Relaxed structures from a DFT study of interstitial H in amorphous InGaZnO4

They can include metastable forms and reference structures, such as a clean host or a free molecule. Learned potentials proposed many of the starting structures, and made any amorphous part.

A periodic cell (24 Ga, 1 H, 24 In, 96 O and 24 Zn atoms, charge +1), relaxed in r2SCAN:
169
Lattice="12.855 0 0 0 12.855 0 0 0 12.855" pbc="T T T"
H 0.967 6.494 0.138
O 5.409 7.535 0.193
O 11.375 8.664 0.316
O 0.933 7.431 0.402
O 8.26 7.46 0.441
In 3.036 8.007 0.482
O 2.942 10.036 0.647
O 0.855 4.123 0.929
Zn 4.768 10.848 0.911
In 7.952 11.548 0.95
O 0.22 11.008 1.038
Ga 5.875 0.773 1.142
Zn 11.24 10.492 1.139
Zn 8.007 3.356 1.151
Ga 6.668 8.554 1.292
In 5.14 5.756 1.358
O 11.126 6.079 1.379
Zn 0.71 0.496 1.48
Ga 10.318 1.037 1.485
In 11.693 4.147 1.46
Zn 2.429 3.151 1.592
O 9.909 2.872 1.731
O 4.398 1.737 1.803
Zn 12.246 7.527 1.793
Zn 9.359 6.617 1.874
O 6.683 4.554 1.954
O 7.051 1.907 2.146
O 7.952 9.743 2.141
O 6.157 12.044 2.074
O 2.287 12.287 2.08
O 3.502 6.915 2.15
O 5.264 9.475 2.283
O 11.846 0.57 2.375
O 9.113 12.783 2.386
O 3.771 4.302 2.588
O 6.334 7.073 2.824
In 1.401 10.562 2.769
O 1.574 1.898 2.879
O 10.605 10.512 3.013
In 5.544 3.076 3.095
O 0.308 8.578 3.118
In 3.293 0.717 3.328
O 8.948 5.221 3.319
O 9.982 7.81 3.357
Ga 3.037 5.673 3.508
Ga 9.157 9.429 3.468
Zn 7.954 0.903 3.636
O 11.806 3.839 3.584
Zn 4.667 8.145 3.584
Ga 7.157 5.646 3.74
O 1.257 6.058 3.742
In 6.218 10.798 3.741
O 2.735 9.347 3.825
Zn 10.89 12.351 3.839
Zn 9.924 3.115 3.878
Zn 11.829 9.47 4.197
In 0.051 1.888 4.341
Ga 1.679 7.879 4.298
O 0.023 11.192 4.34
O 4.33 12.04 4.421
O 4.432 2.024 4.617
Ga 0.07 4.927 4.611
O 10.895 1.399 4.696
O 8.285 2.511 4.69
O 6.066 4.457 4.662
O 3.548 6.935 4.799
In 9.908 6.331 4.86
O 8.062 9.848 4.886
O 7.026 12.533 4.918
O 5.371 9.396 5.117
Zn 3.654 10.4 5.214
O 1.019 3.547 5.336
O 7.832 6.692 5.382
O 11.858 6.077 5.527
In 5.286 0.487 5.817
O 10.978 8.902 5.808
O 0.844 0.656 5.887
Zn 4.773 3.637 5.872
O 10.057 11.879 5.859
Ga 0.631 11.728 5.993
O 1.234 8.114 6.067
Zn 8.166 11.493 6.086
In 6.976 8.513 6.204
O 2.245 10.965 6.42
Zn 10.485 0.926 6.53
O 9.564 4.928 6.522
In 7.806 2.864 6.637
O 3.434 4.722 6.595
Zn 12.317 7.707 6.648
Ga 10.746 10.442 6.785
In 3.912 6.757 6.936
O 5.738 2.291 6.965
Ga 1.872 3.804 6.977
Ga 7.99 5.804 7.132
Ga 2.017 9.341 7.202
O 5.967 6.919 7.276
O 8.688 1.116 7.415
O 12.4 10.996 7.365
Zn 11.351 5.196 7.513
O 3.857 9.002 7.476
O 7.141 10.344 7.497
O 11.768 1.81 7.659
O 4.682 12.659 7.677
Zn 0.793 1.156 7.847
O 2.44 2.274 7.848
O 0.55 4.809 7.751
O 7.42 4.312 8.117
O 8.364 7.362 8.073
In 5.111 10.69 8.237
O 11.624 7.024 8.252
O 9.798 10.03 8.29
In 4.376 1.856 8.58
O 2.818 6.787 8.71
O 1.219 9.15 8.802
Zn 6.707 7.26 9.108
In 10.056 8.024 9.126
Ga 8.583 1.053 9.236
Ga 11.421 2.667 9.213
Ga 8.244 10.614 9.186
O 0.992 12.549 9.239
O 11.182 4.485 9.365
In 1.094 5.901 9.399
In 12.685 10.559 9.512
Zn 2.757 12.082 9.693
O 6.927 1.65 9.835
In 3.086 8.606 9.79
O 4.747 3.474 9.922
O 3.789 10.55 9.859
O 6.494 11.174 9.883
O 9.831 2.132 9.985
O 8.969 12.229 9.985
O 5.369 8.203 10.125
O 0.056 2.132 10.165
In 6.816 3.809 10.151
O 4.061 0.674 10.322
O 8.303 9.137 10.398
O 11.31 9.093 10.5
O 6.653 5.918 10.61
O 1.891 4.468 10.727
Ga 11.161 5.466 10.933
O 11.827 11.989 10.865
In 6.056 0.029 10.981
Ga 0.283 0.444 10.967
O 12.687 6.547 10.97
O 9.768 6.685 10.991
Zn 6.355 9.546 11.077
Ga 3.558 3.941 11.252
O 0.991 9.623 11.332
Ga 5.032 6.737 11.367
O 3.202 7.321 11.415
Ga 10.129 12.281 11.462
Ga 12.593 8.291 11.723
O 1.948 12.381 11.702
Zn 9.769 2.761 11.817
In 0.622 3.25 11.892
Zn 8.161 5.957 11.923
O 8.137 3.927 12.024
Ga 3.28 0.781 12.085
O 11.329 4.006 12.109
In 9.572 8.749 12.062
O 4.581 5.081 12.267
O 2.901 2.546 12.386
O 10.091 0.932 12.518
O 0.268 1.304 12.648
Ga 1.528 10.817 12.607
O 7.214 0.39 12.659
O 9.693 10.909 12.697
O 4.661 12.637 12.743
O 6.528 10.103 12.845

A periodic cell (24 Ga, 24 In, 96 O and 24 Zn atoms), relaxed in r2SCAN:
168
Lattice="12.855 0 0 0 12.855 0 0 0 12.855" pbc="T T T"
O 5.452 7.522 0.178
O 11.276 8.655 0.34
O 8.265 7.453 0.448
O 0.86 7.762 0.387
In 2.869 7.936 0.449
O 2.994 10.006 0.563
Zn 4.762 10.818 0.889
In 7.952 11.553 0.943
O 0.852 4.005 0.985
O 0.218 11.024 1.021
Ga 5.87 0.769 1.14
Zn 11.239 10.461 1.129
Zn 8.01 3.364 1.166
In 5.14 5.771 1.347
Ga 6.672 8.55 1.278
Zn 0.716 0.455 1.474
Ga 10.323 1.034 1.478
In 11.703 4.14 1.472
O 11.162 6.069 1.502
Zn 2.459 3.09 1.605
O 9.91 2.869 1.738
Zn 12.374 7.484 1.719
O 4.384 1.721 1.817
Zn 9.399 6.665 1.877
O 6.667 4.548 1.956
O 7.04 1.908 2.145
O 3.492 6.913 2.126
O 7.962 9.739 2.119
O 6.16 12.045 2.073
O 2.294 12.236 2.098
O 5.285 9.478 2.285
O 11.851 0.573 2.367
O 9.111 12.787 2.373
O 3.771 4.294 2.587
O 6.317 7.066 2.829
In 1.364 10.521 2.764
O 1.592 1.849 2.907
O 10.6 10.519 3.011
In 5.534 3.074 3.097
O 0.297 8.569 3.164
In 3.301 0.672 3.342
O 8.937 5.227 3.301
O 9.958 7.822 3.406
Ga 3.02 5.672 3.476
Ga 9.147 9.442 3.462
Zn 7.959 0.899 3.625
O 11.812 3.807 3.605
Zn 4.649 8.146 3.557
Ga 7.152 5.642 3.727
O 1.244 6.048 3.74
In 6.215 10.797 3.739
O 2.737 9.338 3.821
Zn 10.933 12.339 3.838
Zn 9.947 3.082 3.878
Zn 11.791 9.44 4.195
Ga 1.678 7.871 4.304
O 12.852 11.192 4.345
In 0.07 1.88 4.354
O 4.35 12.026 4.442
O 4.436 2.014 4.621
Ga 0.065 4.917 4.617
O 10.918 1.369 4.703
O 8.309 2.497 4.683
O 6.091 4.438 4.674
O 3.542 6.921 4.781
In 9.894 6.301 4.856
O 8.049 9.862 4.877
O 7.037 12.535 4.912
O 5.372 9.382 5.11
Zn 3.657 10.383 5.215
O 1.023 3.549 5.353
O 7.825 6.694 5.378
O 11.837 6.043 5.547
In 5.314 0.495 5.82
O 10.98 8.909 5.833
O 0.858 0.646 5.899
Zn 4.779 3.63 5.874
O 10.053 11.877 5.884
Ga 0.622 11.72 5.996
O 1.24 8.078 6.075
Zn 8.168 11.491 6.083
In 6.978 8.514 6.195
O 2.235 10.946 6.404
Zn 10.49 0.92 6.539
O 9.514 4.888 6.515
In 7.837 2.909 6.622
O 3.446 4.717 6.601
Zn 12.315 7.699 6.648
Ga 10.749 10.445 6.807
In 3.918 6.755 6.92
O 5.762 2.296 6.964
Ga 1.877 3.813 6.994
Ga 7.957 5.818 7.132
Ga 2.016 9.325 7.194
O 5.973 6.913 7.273
O 8.697 1.151 7.412
O 3.861 9.001 7.45
O 12.402 11.002 7.381
Zn 11.341 5.187 7.516
O 7.139 10.346 7.492
O 11.777 1.813 7.66
O 4.696 12.662 7.671
O 0.562 4.82 7.776
Zn 0.804 1.154 7.852
O 2.451 2.276 7.85
O 7.402 4.326 8.127
O 8.361 7.376 8.063
O 11.57 7.017 8.221
In 5.108 10.689 8.225
O 9.794 10.038 8.307
In 4.391 1.857 8.577
O 2.843 6.782 8.7
O 1.208 9.114 8.779
Zn 6.716 7.277 9.112
In 10.053 8.028 9.14
Ga 8.576 1.069 9.229
Ga 11.424 2.662 9.218
Ga 8.235 10.621 9.188
O 0.999 12.56 9.24
O 11.15 4.474 9.355
In 1.133 5.903 9.431
In 12.683 10.54 9.529
Zn 2.752 12.077 9.708
O 6.923 1.661 9.834
In 3.075 8.605 9.786
O 3.782 10.545 9.834
O 4.75 3.473 9.921
O 6.482 11.177 9.877
O 9.835 2.124 9.993
O 8.944 12.243 9.981
O 5.365 8.214 10.11
O 0.054 2.14 10.178
In 6.814 3.822 10.156
O 4.07 0.669 10.314
O 8.282 9.138 10.391
O 11.31 9.082 10.521
O 6.657 5.929 10.606
O 1.901 4.435 10.725
O 11.802 12.02 10.825
Ga 11.176 5.482 10.91
O 12.678 6.569 10.918
In 6.065 0.034 10.98
Ga 0.285 0.441 10.966
O 9.755 6.673 10.979
Zn 6.334 9.552 11.075
Ga 3.568 3.935 11.261
O 0.965 9.706 11.255
Ga 5.037 6.747 11.367
O 3.212 7.296 11.385
Ga 10.12 12.306 11.453
O 1.958 12.378 11.704
Zn 9.776 2.786 11.816
Ga 12.635 8.295 11.788
In 0.625 3.25 11.912
Zn 8.158 5.963 11.933
O 8.133 3.931 12.031
In 9.558 8.762 12.047
Ga 3.286 0.774 12.077
O 11.334 4.032 12.111
O 4.599 5.075 12.262
O 2.924 2.536 12.392
O 10.094 0.956 12.513
O 0.28 1.286 12.648
Ga 1.546 10.79 12.601
O 7.216 0.402 12.658
O 9.684 10.94 12.681
O 4.67 12.641 12.739
O 6.534 10.111 12.836

A periodic cell (24 Ga, 24 In, 96 O and 24 Zn atoms), relaxed in HSE06:
168
Lattice="12.855 0 0 0 12.855 0 0 0 12.855" pbc="T T T"
O 5.516 7.497 0.174
O 11.271 8.652 0.332
O 8.285 7.44 0.426
O 0.845 7.73 0.37
In 2.835 7.928 0.431
O 3.008 9.984 0.541
Zn 4.77 10.794 0.866
In 7.95 11.547 0.931
O 0.825 3.984 0.985
O 0.223 10.987 1.038
Zn 11.229 10.464 1.126
Ga 5.869 0.75 1.151
Zn 7.998 3.361 1.175
Ga 6.694 8.575 1.227
In 5.168 5.782 1.351
Zn 0.689 0.459 1.483
Ga 10.282 1.023 1.459
In 11.687 4.14 1.476
Zn 2.433 3.098 1.623
O 11.167 6.061 1.583
O 9.91 2.863 1.742
Zn 12.38 7.486 1.721
O 4.379 1.698 1.827
Zn 9.397 6.684 1.887
O 6.644 4.525 1.966
O 8.021 9.708 2.027
O 3.505 6.915 2.082
O 6.164 12.024 2.073
O 2.259 12.231 2.116
O 7.015 1.903 2.158
O 11.805 0.522 2.305
O 5.333 9.467 2.279
O 9.069 12.79 2.352
O 3.758 4.296 2.595
In 1.327 10.534 2.795
O 1.58 1.842 2.933
O 6.289 7.015 2.882
O 10.581 10.527 3.011
In 5.505 3.066 3.086
O 0.282 8.58 3.179
In 3.289 0.665 3.327
O 8.918 5.247 3.306
Ga 3.013 5.702 3.435
O 9.937 7.844 3.427
Ga 9.122 9.457 3.44
Zn 4.662 8.141 3.541
Zn 7.932 0.886 3.627
O 11.835 3.794 3.605
O 1.245 6.066 3.704
Ga 7.146 5.614 3.765
O 2.715 9.341 3.794
In 6.166 10.814 3.75
Zn 10.988 12.337 3.826
Zn 9.999 3.023 3.895
Zn 11.756 9.438 4.185
Ga 1.666 7.881 4.309
In 0.122 1.91 4.423
O 12.827 11.212 4.364
O 4.321 12.027 4.435
O 4.415 2.003 4.615
Ga 0.068 4.944 4.584
O 10.994 1.344 4.707
O 8.373 2.446 4.72
O 6.136 4.354 4.694
In 9.912 6.297 4.831
O 3.518 6.929 4.76
O 7.986 9.862 4.826
O 6.989 12.541 4.932
O 5.343 9.386 5.097
Zn 3.625 10.375 5.197
O 1.019 3.597 5.375
O 7.846 6.664 5.432
O 11.867 6.103 5.482
In 5.258 0.488 5.821
O 10.986 8.95 5.844
O 0.888 0.647 5.927
Zn 4.754 3.631 5.864
O 10.02 11.88 5.909
Ga 0.603 11.73 6.014
O 1.254 8.086 6.087
Zn 8.14 11.47 6.065
In 6.941 8.494 6.163
O 2.206 10.938 6.38
Zn 10.475 0.929 6.537
O 9.638 4.918 6.505
In 7.755 2.852 6.604
O 3.449 4.74 6.606
Zn 12.305 7.719 6.631
Ga 10.745 10.468 6.826
In 3.882 6.783 6.896
O 5.71 2.281 6.976
Ga 1.883 3.849 7.009
Ga 8.117 5.781 7.153
O 5.901 6.989 7.243
Ga 2.007 9.342 7.209
O 8.687 1.166 7.423
O 12.391 11.03 7.411
Zn 11.397 5.215 7.53
O 3.848 9.038 7.455
O 7.122 10.32 7.481
O 11.78 1.811 7.664
O 4.67 12.657 7.666
O 0.589 4.856 7.811
Zn 0.809 1.159 7.877
O 2.446 2.308 7.861
O 7.439 4.306 8.084
O 8.352 7.322 8.12
O 11.546 7.052 8.202
In 5.118 10.7 8.218
O 9.771 10.023 8.298
In 4.357 1.853 8.591
O 2.841 6.805 8.691
O 1.246 9.167 8.813
Zn 6.648 7.205 9.057
In 10.042 8.034 9.145
Ga 8.589 1.075 9.234
Ga 11.428 2.666 9.214
Ga 8.241 10.626 9.187
O 1.025 12.567 9.263
O 11.165 4.475 9.356
In 1.185 5.897 9.473
In 12.688 10.544 9.554
Zn 2.767 12.053 9.746
In 3.125 8.607 9.768
O 3.825 10.536 9.842
O 6.943 1.663 9.851
O 4.759 3.453 9.939
O 6.499 11.204 9.86
O 9.84 2.139 9.983
O 8.963 12.249 9.967
In 6.82 3.807 10.137
O 5.381 8.192 10.119
O 0.048 2.146 10.188
O 4.083 0.669 10.324
O 8.302 9.167 10.409
O 11.307 9.086 10.514
O 6.643 5.89 10.584
O 1.919 4.427 10.756
O 11.808 12.036 10.817
Ga 11.192 5.49 10.895
O 12.689 6.58 10.895
In 6.07 0.04 10.982
Ga 0.299 0.442 10.963
O 9.773 6.676 10.974
Zn 6.355 9.556 11.039
Ga 3.589 3.923 11.288
O 0.935 9.723 11.284
Ga 5.051 6.744 11.377
O 3.234 7.317 11.382
Ga 10.125 12.311 11.445
O 1.975 12.368 11.721
Zn 9.781 2.802 11.803
Ga 12.624 8.3 11.782
In 0.621 3.248 11.916
Zn 8.165 5.961 11.895
O 8.13 3.927 12.025
In 9.563 8.766 12.049
Ga 3.291 0.772 12.086
O 11.342 4.053 12.115
O 4.592 5.089 12.276
O 2.945 2.531 12.408
O 10.083 0.965 12.494
O 0.325 1.286 12.635
Ga 1.552 10.788 12.623
O 7.204 0.387 12.663
O 9.688 10.952 12.671
O 4.677 12.645 12.741
O 6.523 10.119 12.808

A periodic cell (24 Ga, 1 H, 24 In, 96 O and 24 Zn atoms, charge +1), relaxed in r2SCAN:
169
Lattice="12.855 0 0 0 12.855 0 0 0 12.855" pbc="T T T"
H 0.957 6.499 0.06
O 5.391 7.541 0.229
O 0.901 7.433 0.328
O 11.376 8.678 0.282
O 8.258 7.478 0.415
In 3.007 8.02 0.5
O 2.913 10.062 0.651
O 0.792 4.183 0.926
Zn 4.762 10.866 0.904
O 0.214 11.031 1.036
In 7.96 11.547 0.951
Zn 7.949 3.423 1.141
Zn 11.242 10.487 1.128
Ga 5.899 0.795 1.151
O 11.081 6.101 1.319
Ga 6.658 8.557 1.3
In 11.621 4.168 1.419
Zn 0.709 0.505 1.475
Ga 10.32 1.057 1.49
In 4.952 5.808 1.48
O 9.871 2.885 1.702
Zn 12.239 7.519 1.736
O 4.428 1.761 1.801
Zn 2.247 3.402 1.867
O 6.582 4.611 1.941
Zn 9.33 6.641 1.859
O 7.068 1.952 2.142
O 7.973 9.738 2.128
O 6.208 12.084 2.095
O 2.283 12.316 2.078
O 3.403 7.029 2.225
O 5.275 9.539 2.283
O 11.85 0.613 2.419
O 9.133 12.793 2.41
In 1.437 10.552 2.736
O 3.702 4.351 2.804
O 6.332 7.144 2.817
O 1.556 1.913 2.909
O 10.628 10.495 3.008
In 5.533 3.103 3.088
O 0.352 8.496 3.074
In 3.31 0.746 3.303
O 8.892 5.227 3.287
O 9.976 7.792 3.352
O 11.745 3.854 3.538
Zn 4.614 8.178 3.517
Ga 9.172 9.42 3.463
Zn 7.941 0.932 3.635
Ga 7.107 5.69 3.704
In 6.229 10.817 3.747
O 2.749 9.367 3.826
Zn 10.794 12.345 3.826
Zn 9.856 3.139 3.853
O 1.393 5.935 3.957
Ga 1.774 7.805 4.203
Zn 11.89 9.434 4.159
In 12.819 1.822 4.3
Ga 3.149 5.346 4.251
O 0.076 11.143 4.319
O 4.34 12.068 4.412
O 4.465 2.024 4.623
O 5.933 4.583 4.629
Ga 0.01 4.898 4.597
O 10.798 1.42 4.698
O 8.193 2.577 4.674
In 9.854 6.311 4.851
O 3.649 7.03 4.874
O 8.082 9.859 4.88
O 7.055 12.544 4.927
O 5.377 9.44 5.141
Zn 3.656 10.432 5.199
O 0.887 3.465 5.324
O 7.809 6.715 5.369
O 11.783 6.018 5.541
In 5.318 0.493 5.815
O 10.999 8.889 5.763
O 0.791 0.629 5.876
Zn 4.873 3.577 5.918
O 10.087 11.871 5.853
O 1.255 8.115 5.991
Ga 0.651 11.693 5.973
O 3.321 4.715 6.104
Zn 8.191 11.492 6.086
In 6.98 8.538 6.193
O 2.273 10.966 6.447
Zn 10.518 0.906 6.548
O 9.454 4.865 6.509
Zn 12.35 7.68 6.585
In 7.923 2.92 6.671
Ga 10.769 10.412 6.759
Ga 1.828 3.762 6.884
O 5.797 2.297 6.997
In 3.963 6.834 6.951
Ga 7.901 5.827 7.132
Ga 2.009 9.317 7.168
O 6.008 6.889 7.301
O 8.722 1.132 7.427
O 12.428 10.946 7.35
Zn 11.323 5.197 7.486
O 3.86 8.994 7.518
O 7.143 10.355 7.494
O 11.795 1.802 7.667
O 0.611 4.857 7.683
O 4.703 12.677 7.674
Zn 0.824 1.141 7.825
O 2.499 2.308 7.783
O 8.367 7.368 8.067
O 7.387 4.33 8.152
O 11.607 7.025 8.184
In 5.118 10.71 8.239
O 9.793 10.028 8.256
In 4.417 1.844 8.605
O 2.914 6.687 8.71
O 1.243 9.083 8.786
In 10.07 8.025 9.097
Ga 8.589 1.058 9.248
Ga 11.444 2.651 9.224
Zn 6.755 7.282 9.165
Ga 8.253 10.617 9.177
O 1.013 12.548 9.222
O 11.223 4.476 9.32
In 1.125 5.884 9.379
In 12.718 10.545 9.493
Zn 2.768 12.077 9.715
O 6.929 1.653 9.845
In 3.129 8.584 9.761
O 4.739 3.49 9.931
O 3.802 10.547 9.863
O 6.504 11.181 9.881
O 9.844 2.136 9.992
O 8.979 12.23 9.981
O 5.379 8.197 10.143
O 0.094 2.134 10.161
In 6.808 3.818 10.171
O 4.081 0.664 10.33
O 8.299 9.135 10.381
O 11.312 9.097 10.466
O 6.637 5.92 10.644
O 1.884 4.49 10.743
O 11.835 11.993 10.836
Ga 11.168 5.461 10.893
O 12.681 6.56 10.9
In 6.068 0.023 10.998
Ga 0.287 0.447 10.964
O 9.767 6.675 10.959
Zn 6.348 9.559 11.081
Ga 3.552 3.952 11.278
O 0.972 9.659 11.305
Ga 5.026 6.736 11.42
O 3.199 7.347 11.418
Ga 10.145 12.279 11.457
Ga 12.596 8.294 11.685
O 1.946 12.406 11.702
Zn 9.762 2.756 11.829
In 0.659 3.23 11.914
Zn 8.161 5.967 11.929
O 8.138 3.933 12.028
In 9.571 8.749 12.04
Ga 3.29 0.8 12.101
O 11.332 4.003 12.07
O 2.858 2.544 12.34
O 4.532 5.096 12.33
O 10.095 0.924 12.526
Ga 1.511 10.835 12.592
O 7.228 0.4 12.665
O 0.215 1.299 12.657
O 9.697 10.911 12.688
O 6.524 10.122 12.845
O 4.667 12.647 12.759

A periodic cell (24 Ga, 1 H, 24 In, 96 O and 24 Zn atoms, charge +1), relaxed in HSE06:
169
Lattice="12.855 0 0 0 12.855 0 0 0 12.855" pbc="T T T"
H 0.959 6.513 0.013
O 5.407 7.536 0.227
O 0.908 7.436 0.303
O 11.371 8.665 0.259
O 8.273 7.463 0.394
In 3.003 8.02 0.484
O 2.945 10.052 0.612
O 0.769 4.154 0.94
Zn 4.782 10.846 0.875
O 0.223 10.989 1.046
In 7.967 11.531 0.951
Zn 7.94 3.425 1.147
Zn 11.237 10.474 1.118
Ga 5.911 0.779 1.159
Ga 6.664 8.556 1.288
In 11.605 4.17 1.422
O 11.095 6.099 1.379
Zn 0.697 0.51 1.488
Ga 10.307 1.049 1.485
In 4.953 5.816 1.469
O 9.877 2.88 1.704
Zn 12.27 7.52 1.71
O 4.433 1.735 1.807
Zn 2.195 3.439 1.948
O 6.547 4.598 1.935
Zn 9.341 6.671 1.868
O 7.053 1.956 2.149
O 8.021 9.697 2.053
O 6.231 12.072 2.102
O 2.249 12.303 2.111
O 3.409 7.027 2.192
O 5.304 9.544 2.288
O 11.835 0.6 2.399
O 9.123 12.793 2.407
O 3.685 4.361 2.831
O 6.316 7.129 2.814
In 1.389 10.559 2.768
O 1.56 1.904 2.945
O 10.612 10.491 3
In 5.507 3.1 3.071
O 0.333 8.499 3.09
In 3.313 0.734 3.288
O 8.865 5.252 3.271
O 9.96 7.803 3.391
Ga 9.15 9.426 3.447
O 11.757 3.845 3.538
Zn 4.598 8.179 3.492
Zn 7.923 0.922 3.634
Ga 7.092 5.682 3.697
O 2.721 9.367 3.807
In 6.185 10.835 3.761
Zn 10.83 12.337 3.82
Zn 9.907 3.077 3.869
O 1.378 5.945 3.963
Ga 1.749 7.817 4.222
Zn 11.85 9.424 4.154
In 0.003 1.824 4.348
Ga 3.128 5.361 4.266
O 0.037 11.152 4.339
O 4.326 12.071 4.412
O 4.461 2.012 4.611
O 5.969 4.536 4.626
Ga 12.848 4.906 4.6
O 10.862 1.392 4.712
O 8.253 2.54 4.699
In 9.829 6.289 4.839
O 8.027 9.868 4.834
O 3.628 7.041 4.873
O 7.023 12.548 4.94
O 5.353 9.441 5.131
Zn 3.63 10.428 5.182
O 0.881 3.49 5.343
O 7.799 6.722 5.38
O 11.758 6.018 5.529
In 5.295 0.497 5.814
O 11.002 8.921 5.783
O 0.82 0.618 5.893
Zn 4.861 3.57 5.898
O 10.062 11.871 5.875
O 1.243 8.118 6.007
Ga 0.634 11.69 5.989
O 3.323 4.728 6.102
Zn 8.172 11.474 6.065
In 6.949 8.539 6.167
O 2.249 10.946 6.429
O 9.447 4.871 6.501
Zn 10.515 0.909 6.56
Zn 12.322 7.681 6.579
In 7.9 2.918 6.664
Ga 10.765 10.43 6.781
Ga 1.833 3.786 6.895
In 3.958 6.859 6.942
O 5.776 2.292 6.998
Ga 7.917 5.832 7.13
Ga 2.005 9.315 7.181
O 5.989 6.915 7.282
O 8.735 1.178 7.445
O 12.415 10.971 7.38
Zn 11.304 5.215 7.498
O 3.856 9.006 7.511
O 7.124 10.335 7.486
O 11.811 1.796 7.677
O 0.634 4.88 7.708
O 4.692 12.674 7.66
Zn 0.84 1.14 7.839
O 2.506 2.331 7.787
O 7.374 4.331 8.131
O 8.355 7.346 8.097
O 11.56 7.039 8.171
O 9.765 10.022 8.249
In 5.128 10.723 8.233
In 4.405 1.843 8.602
O 2.92 6.704 8.698
O 1.268 9.116 8.809
Zn 6.724 7.253 9.146
In 10.051 8.036 9.098
Ga 11.466 2.648 9.229
Ga 8.256 10.624 9.182
O 1.036 12.55 9.24
Ga 8.611 1.073 9.258
O 11.227 4.468 9.315
In 1.173 5.868 9.403
In 12.728 10.555 9.508
In 3.157 8.585 9.75
Zn 2.787 12.064 9.737
O 3.828 10.535 9.847
O 6.961 1.664 9.87
O 4.748 3.473 9.935
O 6.516 11.202 9.871
O 9.877 2.129 10.001
O 8.989 12.238 9.975
O 0.108 2.139 10.177
In 6.808 3.816 10.157
O 5.389 8.189 10.15
O 4.113 0.654 10.322
O 11.312 9.106 10.445
O 8.311 9.156 10.395
O 6.629 5.901 10.638
O 1.898 4.491 10.774
O 11.84 12.009 10.827
Ga 11.188 5.467 10.872
O 12.697 6.57 10.874
In 6.095 0.034 10.999
Ga 0.304 0.446 10.965
O 9.788 6.677 10.95
Zn 6.362 9.567 11.064
Ga 3.569 3.941 11.286
O 0.95 9.68 11.316
Ga 5.035 6.738 11.424
O 3.214 7.363 11.41
Ga 10.152 12.286 11.454
Ga 12.587 8.306 11.657
O 1.966 12.399 11.712
Zn 9.779 2.768 11.827
In 0.676 3.22 11.929
Zn 8.175 5.96 11.902
O 8.139 3.928 12.023
In 9.567 8.747 12.042
Ga 3.311 0.792 12.087
O 11.347 4.025 12.071
O 2.875 2.527 12.309
O 4.527 5.107 12.329
O 10.099 0.926 12.523
Ga 1.524 10.832 12.606
O 7.234 0.376 12.675
O 0.249 1.292 12.652
O 9.702 10.916 12.678
O 6.519 10.121 12.834
O 4.687 12.656 12.754
